Relaxed structures: ScAuTe2

In ScAuTe2, every Te atom was replaced by S or Se. Each began in the structure of ScAuTe2, and the atoms and the lattice relaxed within its symmetry.

ScAuS2 (R-3m), unstable to distortion according to a learned potential, relaxed in r2SCAN:
{"group": "R-3m", "cell": {"a": 3.828, "c": 18.236}, "sites": [["Au", "3b", 0, 0, 0.5], ["S", "6c", 0, 0, 0.2568], ["Sc", "3a", 0, 0, 0]]}

ScAuS2 (R-3m), unstable to distortion according to a learned potential, relaxed in PBEsol:
{"group": "R-3m", "cell": {"a": 3.831, "c": 17.375}, "sites": [["Au", "3b", 0, 0, 0.5], ["S", "6c", 0, 0, 0.2546], ["Sc", "3a", 0, 0, 0]]}

ScAuSe2 (R-3m), unstable to distortion according to a learned potential, relaxed in r2SCAN:
{"group": "R-3m", "cell": {"a": 3.985, "c": 19.055}, "sites": [["Au", "3b", 0, 0, 0.5], ["Sc", "3a", 0, 0, 0], ["Se", "6c", 0, 0, 0.2548]]}

ScAuSe2 (R-3m), unstable to distortion according to a learned potential, relaxed in PBEsol:
{"group": "R-3m", "cell": {"a": 3.979, "c": 18.328}, "sites": [["Au", "3b", 0, 0, 0.5], ["Sc", "3a", 0, 0, 0], ["Se", "6c", 0, 0, 0.2528]]}
